Relaxed structures: I-42m NiSi3P4(102) on C2/c LiTa3O8(110)

1 cell of NiSi3P4(102) on 2 of LiTa3O8(110), with [010] along [001]; the film is strained by +1.7% and −2.5% in the plane and +0.9% along its normal. The learned potential PET-MAD placed the film on the substrate, for up to three pairs of terminations. DFT then relaxed up to 6 Å on each side of the interface, with the rest of the substrate held and the rest of the film rigid, and the same atoms of each slab alone.

The interface (12 Li, 13 Ni, 96 O, 52 P, 39 Si and 36 Ta atoms), relaxed in r2SCAN+rVV10:
248
Lattice="5.0269 0 0 -0.1262 14.8423 0 0 0 60.48" pbc="T T F"
O 1.553 0.21 6.58
O 1.49 7.631 6.58
O 4.385 1.633 7.924
O 4.321 9.054 7.924
Ta 0.987 0.637 8.144
Ta 0.924 8.058 8.144
O 1.822 2.465 8.57
O 1.759 9.886 8.57
O -0.049 6.377 8.666
O -0.112 13.798 8.666
Li 0.864 4.193 8.827
Li 0.801 11.615 8.827
O 2.62 0.104 9.355
O 4.011 4.068 9.363
O 2.557 7.525 9.355
O 3.948 11.489 9.363
Ta 3.462 2.24 9.467
Ta 3.399 9.661 9.467
Ta 3.546 5.955 9.816
Ta 3.483 13.376 9.816
O 0.058 1.329 10.438
O 1.813 5.09 10.384
O -0.005 8.75 10.438
O 1.75 12.511 10.384
O 2.62 2.249 11.262
O 2.557 9.671 11.262
O 4.388 6.093 11.462
O 4.325 13.514 11.462
Ta 1.045 1.495 12.058
Ta 0.982 8.916 12.058
O 0.29 3.396 12.249
Ta 1.056 5.082 12.188
O 0.227 10.818 12.249
Ta 0.993 12.503 12.188
O 1.878 7.146 12.283
O 1.815 14.568 12.283
O 4.471 0.894 13.062
O 2.642 4.855 13.133
O 4.408 8.316 13.062
O 2.579 12.276 13.133
Li 3.581 3.031 13.391
Ta 3.535 6.64 13.427
Li 3.518 10.452 13.391
Ta 3.472 14.061 13.427
O 0.128 5.745 13.859
O 0.065 13.166 13.859
O 1.831 1.994 13.956
O 1.768 9.415 13.956
O 2.818 6.895 15.133
O 2.755 14.316 15.133
O 4.52 3.144 15.23
O 4.457 10.565 15.23
Ta 1.113 2.248 15.662
Li 1.067 5.857 15.698
Ta 1.05 9.67 15.662
Li 1.004 13.279 15.698
O 0.24 0.573 16.027
O 2.007 4.034 15.956
O 0.177 7.994 16.027
O 1.944 11.455 15.956
O 2.782 1.715 16.762
O 4.344 5.513 16.827
O 2.719 9.136 16.762
O 4.281 12.934 16.827
Ta 3.626 3.79 16.92
Ta 3.581 7.387 16.946
Ta 3.563 11.211 16.92
Ta 3.518 14.808 16.946
O 0.268 2.819 17.663
O 1.958 6.609 17.725
O 0.205 10.241 17.663
O 1.894 14.03 17.725
O 2.754 3.768 18.635
O 2.691 11.189 18.635
O 4.506 0.136 18.696
O 4.443 7.558 18.696
Ta 1.131 2.99 19.414
Ta 1.085 6.587 19.44
Ta 1.067 10.412 19.414
Ta 1.022 14.008 19.44
O 0.367 4.864 19.532
O 0.304 12.286 19.532
O 1.993 1.241 19.598
O 1.93 8.662 19.598
O 4.534 2.383 20.332
O 4.471 9.804 20.332
O 2.705 6.343 20.404
O 2.642 13.764 20.404
Ta 3.662 0.707 20.697
Li 3.644 4.519 20.662
Ta 3.599 8.129 20.697
Li 3.581 11.941 20.662
O 0.191 7.233 21.13
O 0.128 14.654 21.13
O 1.894 3.482 21.226
O 1.831 10.903 21.226
O 2.944 0.962 22.404
O 2.881 8.383 22.404
O 4.583 4.632 22.5
O 4.52 12.053 22.5
Ta 1.176 3.737 22.933
Ta 1.113 11.158 22.933
Li 1.131 7.346 22.968
Li 1.067 14.767 22.968
O 2.07 5.522 23.226
O 2.007 12.943 23.226
O 0.304 2.061 23.298
O 0.24 9.483 23.298
O 2.837 3.214 24.068
O 4.418 6.978 24.141
O 2.776 10.635 24.068
O 4.352 14.401 24.143
Ta 3.729 1.445 24.23
Ta 3.658 5.273 24.171
Ta 3.666 8.866 24.232
Ta 3.596 12.693 24.172
O 0.332 4.271 24.914
O 0.277 11.697 24.915
O 2.108 0.704 25.048
O 2.05 8.119 25.046
O 4.631 1.631 25.981
O 2.867 5.246 25.974
O 4.579 9.042 25.973
O 2.805 12.673 25.971
Ta 1.159 4.41 26.567
Ta 1.1 11.831 26.573
Ta 1.282 0.661 26.777
Ta 1.227 8.077 26.78
O 2.126 2.793 26.993
O 0.626 6.282 26.975
O 2.064 10.211 26.996
O 0.559 13.709 26.967
Li 3.82 6.067 27.64
O 4.593 11.34 27.626
Li 3.75 13.483 27.615
O 2.92 0.426 27.729
O 4.668 3.922 27.661
O 2.867 7.846 27.727
Ta 3.819 2.207 28.061
Ta 3.771 9.621 28.054
O 0.387 1.309 28.387
O 0.339 8.724 28.386
O 3.227 2.523 29.781
O 3.288 9.985 29.789
P 1.098 11.99 30.624
P 1.18 4.536 30.849
P 1.2 8.311 31.132
P 1.053 0.832 31.157
Si 2.382 2.693 31.22
Si 2.349 10.22 31.164
Ni 2.075 6.397 31.502
Si 1.746 13.692 31.825
Si 0.075 4.746 32.777
P 3.701 6.564 32.844
Ni 0.15 12.284 32.752
Si -0.005 8.446 32.937
P 3.856 10.453 32.906
Si 4.908 1.034 33.019
P 3.663 13.867 32.983
P 3.694 2.921 33.051
P 1.24 4.659 34.747
Si 2.493 10.31 34.745
P 1.134 12.12 34.7
P 1.291 1.085 34.813
Ni 2.457 2.882 34.818
Si 2.471 6.567 34.772
Si 2.401 13.988 34.832
P 1.182 8.462 34.885
Si -0.004 1.028 36.632
P 3.716 2.874 36.56
Si -0.024 4.739 36.631
Ni -0.065 8.456 36.635
P 3.746 10.227 36.614
Si -0.088 12.161 36.636
P 3.781 6.664 36.652
P 3.621 14.015 36.709
P 1.155 8.445 38.401
P 1.312 0.956 38.455
Si 2.504 2.889 38.477
Si 2.462 6.599 38.473
Si 2.442 10.31 38.472
P 1.22 12.235 38.493
Ni 2.401 14.027 38.476
P 1.186 4.744 38.55
P 3.621 14.016 40.242
Si 0.007 1.039 40.312
P 3.812 2.964 40.333
Ni -0.033 4.756 40.317
P 3.778 6.527 40.296
Si -0.057 8.46 40.318
Si -0.098 12.17 40.314
P 3.652 10.315 40.391
P 1.186 4.744 42.083
P 1.217 12.098 42.137
P 1.218 1.043 42.232
Si 2.494 2.899 42.155
Si 2.473 6.61 42.153
P 1.251 8.535 42.174
Ni 2.433 10.327 42.157
Si 2.409 14.031 42.159
P 3.652 10.315 43.924
Ni -0.002 1.056 43.998
P 3.809 2.826 43.978
Si -0.025 4.76 44
Si -0.067 8.47 43.996
Si -0.088 12.181 43.994
P 3.717 14.106 44.015
P 3.684 6.614 44.073
P 1.218 1.044 45.765
Si 2.505 2.909 45.835
Ni 2.464 6.627 45.839
P 1.248 8.397 45.819
Si 2.441 10.331 45.84
Si 2.399 14.041 45.837
P 1.283 4.834 45.856
P 1.123 12.185 45.914
P 3.684 6.615 47.605
Si 0.006 1.059 47.681
Si -0.035 4.769 47.678
Si -0.056 8.48 47.676
P 3.749 10.405 47.697
Ni -0.097 12.197 47.68
P 3.715 13.968 47.659
P 3.715 2.914 47.755
P 1.312 1.045 49.509
P 1.305 4.795 49.487
Si 2.551 6.69 49.51
P 1.106 12.118 49.459
Si 2.396 13.983 49.514
Ni 2.423 2.936 49.642
P 1.215 8.502 49.558
Si 2.513 10.333 49.551
P 4.044 2.843 51.114
Si -0.042 4.844 51.332
P 3.834 6.819 51.36
P 3.818 10.165 51.387
P 3.587 13.981 51.432
Si 0.157 0.869 51.46
Si -0.031 12.17 51.476
Ni 0.353 8.459 51.589
Si 2.092 2.957 52.052
Si 1.915 6.873 52.526
Si 1.862 10.091 52.591
Ni 1.832 14.015 52.632
P 1.233 4.797 53.145
P 1.397 1.198 53.228
P 1.122 12.054 53.329
P 1.287 8.432 53.893

The strained slab of I-42m NiSi3P4(102) alone (13 Ni, 52 P and 39 Si atoms), relaxed in r2SCAN+rVV10:
104
Lattice="5.0269 0 0 -0.1262 14.8423 0 0 0 38.4" pbc="T T F"
P 1.213 12.13 7.496
P 1.381 4.544 8.048
P 1.132 8.487 8.004
P 1.302 0.942 8.204
Ni 1.886 6.544 8.757
Si 1.885 10.459 8.766
Si 1.894 13.715 8.823
Si 2.168 2.819 9.249
Ni 0.358 12.131 9.745
Si 0.208 4.959 9.854
P 3.688 6.604 9.914
Si 0.032 8.409 9.885
Si 0.021 0.942 10.018
P 3.849 10.434 9.979
P 3.804 13.771 10.011
P 4.096 2.94 10.223
Ni 2.495 2.861 11.711
P 1.314 4.702 11.829
Si 2.511 6.619 11.841
Si 2.543 10.287 11.816
P 1.205 12.094 11.772
P 1.375 1.007 11.858
P 1.179 8.472 11.899
Si 2.502 13.932 11.857
P 3.756 2.861 13.607
Si 0.037 1.015 13.679
Si 0.016 4.726 13.677
P 3.821 6.651 13.698
Ni -0.024 8.443 13.681
P 3.787 10.214 13.66
Si -0.048 12.147 13.682
P 3.661 14.002 13.756
P 1.195 8.431 15.447
P 1.352 0.943 15.501
Si 2.545 2.876 15.523
Si 2.503 6.586 15.52
Si 2.482 10.297 15.518
P 1.26 12.222 15.539
Ni 2.442 14.014 15.522
P 1.227 4.73 15.597
P 3.819 6.513 17.342
P 3.662 14.002 17.288
Si 0.048 1.026 17.359
P 3.853 2.95 17.38
Ni 0.007 4.743 17.363
Si -0.016 8.447 17.364
P 3.693 10.301 17.438
Si -0.058 12.157 17.36
P 1.227 4.731 19.129
Si 2.535 2.885 19.201
Si 2.514 6.597 19.2
P 1.292 8.521 19.221
Ni 2.473 10.314 19.204
P 1.258 12.084 19.183
Si 2.45 14.018 19.205
P 1.258 1.03 19.278
Ni 0.039 1.042 21.045
P 3.85 2.813 21.024
Si 0.015 4.747 21.046
Si -0.026 8.456 21.042
P 3.693 10.302 20.97
Si -0.047 12.167 21.04
P 3.724 6.601 21.119
P 3.758 14.092 21.061
P 1.258 1.031 22.811
Si 2.545 2.896 22.881
P 1.323 4.821 22.902
Ni 2.505 6.613 22.886
P 1.289 8.384 22.865
Si 2.481 10.318 22.887
Si 2.44 14.027 22.883
P 1.163 12.172 22.96
Si 0.047 1.046 24.728
Si 0.005 4.756 24.724
P 3.724 6.602 24.652
Si -0.015 8.467 24.722
P 3.79 10.392 24.743
Ni -0.056 12.184 24.726
P 3.755 13.955 24.706
P 3.756 2.901 24.801
P 1.346 4.782 26.533
P 1.147 12.105 26.505
P 1.353 1.032 26.555
Si 2.592 6.676 26.556
P 1.255 8.489 26.605
Si 2.553 10.32 26.597
Si 2.437 13.97 26.56
Ni 2.463 2.923 26.688
P 4.085 2.83 28.161
Si -0.001 4.831 28.378
P 3.875 6.806 28.407
P 3.859 10.152 28.433
Si 0.198 0.856 28.506
Si 0.01 12.157 28.522
P 3.628 13.968 28.479
Ni 0.394 8.446 28.635
Si 2.133 2.944 29.099
Si 1.956 6.86 29.572
Si 1.903 10.078 29.637
Ni 1.873 14.002 29.678
P 1.274 4.784 30.191
P 1.437 1.185 30.274
P 1.163 12.04 30.375
P 1.328 8.419 30.94

The interface (12 Li, 13 Ni, 96 O, 52 P, 39 Si and 36 Ta atoms), relaxed in r2SCAN+rVV10:
248
Lattice="5.0269 0 0 -0.1262 14.8423 0 0 0 61.44" pbc="T T F"
O 1.691 0.329 6.975
O 1.628 7.75 6.975
Li 3.03 1.61 7.07
Li 2.967 9.031 7.07
O 4.431 1.613 8.263
O 4.368 9.034 8.263
Ta 0.999 0.579 8.586
Ta 0.936 8 8.586
O 1.977 2.326 8.82
O 1.914 9.747 8.82
O 4.927 6.402 8.993
O 4.864 13.823 8.993
O 2.612 0.042 9.757
O 3.97 4.04 9.766
O 2.549 7.463 9.757
O 3.906 11.461 9.766
Ta 3.5 2.246 9.915
Ta 3.437 9.667 9.915
Ta 3.556 5.883 10.2
Ta 3.493 13.304 10.2
O 0.108 1.31 10.771
O 0.045 8.732 10.771
O 1.842 5.128 10.861
O 1.779 12.549 10.861
O 2.619 2.244 11.636
O 2.556 9.665 11.636
O 4.397 6.093 11.849
O 4.334 13.514 11.849
Ta 1.033 1.482 12.467
Ta 0.97 8.903 12.467
O 0.282 3.367 12.64
Ta 1.049 5.064 12.575
O 0.219 10.788 12.64
Ta 0.986 12.486 12.575
O 1.874 7.171 12.706
O 1.811 14.592 12.706
O 4.471 0.894 13.456
O 2.642 4.855 13.527
O 4.408 8.316 13.456
O 2.579 12.276 13.527
Li 3.581 3.031 13.786
Ta 3.535 6.64 13.821
Li 3.518 10.452 13.786
Ta 3.472 14.061 13.821
O 1.831 1.994 14.35
O 0.128 5.745 14.253
O 1.768 9.415 14.35
O 0.065 13.166 14.253
O 2.818 6.895 15.527
O 2.755 14.316 15.527
O 4.52 3.144 15.624
O 4.457 10.565 15.624
Ta 1.113 2.248 16.056
Li 1.067 5.857 16.092
Ta 1.05 9.67 16.056
Li 1.004 13.279 16.092
O 0.24 0.573 16.421
O 2.007 4.034 16.35
O 0.177 7.994 16.421
O 1.944 11.455 16.35
O 2.782 1.715 17.156
O 4.344 5.513 17.221
O 2.719 9.136 17.156
O 4.281 12.934 17.221
Ta 3.626 3.79 17.314
Ta 3.581 7.387 17.34
Ta 3.563 11.211 17.314
Ta 3.518 14.808 17.34
O 0.268 2.819 18.058
O 1.958 6.609 18.119
O 0.205 10.241 18.058
O 1.894 14.03 18.119
O 2.754 3.768 19.029
O 2.691 11.189 19.029
O 4.506 0.136 19.09
O 4.443 7.558 19.09
Ta 1.131 2.99 19.808
Ta 1.085 6.587 19.834
Ta 1.067 10.412 19.808
Ta 1.022 14.008 19.834
O 0.367 4.864 19.926
O 0.304 12.286 19.926
O 1.993 1.241 19.992
O 1.93 8.662 19.992
O 4.534 2.383 20.726
O 4.471 9.804 20.726
O 2.705 6.343 20.798
O 2.642 13.764 20.798
Ta 3.662 0.707 21.091
Li 3.644 4.519 21.056
Ta 3.599 8.129 21.091
Li 3.581 11.941 21.056
O 0.191 7.233 21.524
O 0.128 14.654 21.524
O 1.894 3.482 21.62
O 1.831 10.903 21.62
O 2.944 0.962 22.798
O 2.881 8.383 22.798
O 4.583 4.632 22.894
O 4.52 12.053 22.894
Ta 1.176 3.737 23.327
Ta 1.113 11.158 23.327
Li 1.131 7.346 23.362
Li 1.067 14.767 23.362
O 2.07 5.522 23.62
O 2.007 12.943 23.62
O 0.304 2.061 23.692
O 0.24 9.483 23.692
O 2.842 3.2 24.435
O 2.78 10.623 24.434
O 4.424 6.998 24.531
O 4.358 14.419 24.541
Ta 3.731 1.452 24.629
Ta 3.661 5.289 24.57
Ta 3.667 8.877 24.628
Ta 3.594 12.705 24.578
O 0.327 4.274 25.317
O 0.264 11.696 25.32
O 2.117 0.721 25.475
O 2.049 8.142 25.451
O 2.849 5.227 26.285
O 2.774 12.637 26.285
O 4.601 1.645 26.416
O 4.538 9.066 26.403
Ta 1.157 4.503 26.963
Ta 1.08 11.902 26.979
Ta 1.254 0.675 27.176
Ta 1.191 8.109 27.159
O 0.676 6.327 27.346
O 2.143 2.888 27.418
O 2.068 10.293 27.426
O 0.623 13.736 27.38
O 4.738 3.925 28.105
O 4.651 11.316 28.095
O 2.749 7.963 28.215
O 2.796 0.572 28.265
Ta 3.813 2.296 28.445
Ta 3.748 9.671 28.467
O 0.367 1.347 28.825
O 0.313 8.737 28.827
Li 1.833 0.898 30.068
Li 1.818 8.134 30.075
O 3.219 2.444 30.253
O 3.156 9.748 30.269
P 0.202 11.648 31.501
P 0.249 4.361 31.601
Si 3.822 6.158 31.595
P 0.081 0.559 31.751
Si 4.008 2.506 31.776
Si 4.019 9.794 31.756
P 0.169 7.899 31.873
Ni 4.145 13.451 32.009
Si 1.241 11.726 33.447
P 2.587 13.577 33.435
Si 1.371 0.582 33.524
P 2.608 6.172 33.516
P 2.509 9.818 33.489
P 2.678 2.439 33.615
Si 1.368 4.289 33.552
Ni 1.421 7.971 33.677
P 0.093 8.002 35.339
Si 3.806 9.838 35.347
P 0.1 0.633 35.384
Ni 3.908 2.406 35.394
P 0.057 4.195 35.403
Si 3.858 6.119 35.386
P 0.104 11.675 35.446
Si 3.81 13.531 35.366
Si 1.392 0.545 37.221
P 2.679 2.411 37.151
Si 1.371 4.256 37.223
Si 1.33 7.966 37.227
P 2.522 9.9 37.205
Ni 1.306 11.67 37.225
P 2.487 13.463 37.242
P 2.647 6.112 37.3
P 0.056 4.329 39.045
P 0.086 11.682 38.992
P 0.181 0.541 39.141
Si 3.89 2.395 39.068
Ni 3.867 6.099 39.066
P 0.021 7.892 39.083
Si 3.826 9.817 39.062
Si 3.806 13.528 39.064
P 2.647 6.111 40.833
Ni 1.401 0.528 40.907
P 2.582 2.321 40.924
Si 1.36 4.246 40.903
Si 1.34 7.957 40.904
Si 1.298 11.667 40.908
P 2.49 13.6 40.886
P 2.616 9.812 40.982
P 0.181 0.54 42.673
Si 3.901 2.386 42.745
Si 3.859 6.096 42.749
P 0.024 8.029 42.727
Ni 3.836 9.8 42.748
Si 3.795 13.517 42.744
P 0.15 4.241 42.822
P -0.01 11.592 42.765
P 2.616 9.812 44.514
Si 1.393 0.525 44.59
P 2.585 2.458 44.568
Ni 1.369 4.229 44.589
P 2.551 6.021 44.605
Si 1.329 7.946 44.585
Si 1.308 11.657 44.586
P 2.584 13.513 44.663
P 0.085 0.45 46.446
Si 3.89 2.375 46.425
P 0.15 4.241 46.355
Si 3.869 6.086 46.427
Si 3.828 9.796 46.431
P -0.007 11.729 46.409
Ni 3.804 13.5 46.43
P 0.118 7.942 46.504
P 2.554 6.159 48.25
P 2.584 13.512 48.196
Si 1.403 0.515 48.268
P 2.679 2.371 48.345
Si 1.361 4.225 48.272
Ni 1.338 7.929 48.27
P 2.519 9.722 48.287
Si 1.297 11.646 48.266
P 0.135 8.009 50.049
P 0.062 0.489 50.078
P 0.055 4.239 50.099
Si 3.872 6.144 50.105
Si 3.756 9.794 50.141
P 0.026 11.625 50.149
Si 3.717 13.437 50.1
Ni 3.972 2.348 50.232
P 2.35 2.441 51.705
Si 1.409 0.44 51.922
P 2.681 6.146 52.023
P 2.45 9.962 51.977
P 2.434 13.308 51.951
Si 1.21 4.415 52.051
Si 1.272 7.957 52.066
Ni 0.888 11.668 52.179
Si 4.302 2.327 52.643
Si 4.353 13.254 53.117
Ni 4.436 6.112 53.222
Si 4.406 10.035 53.181
P 0.135 0.487 53.735
P -0.029 4.086 53.819
P 0.119 8.073 53.919
P -0.046 11.694 54.484
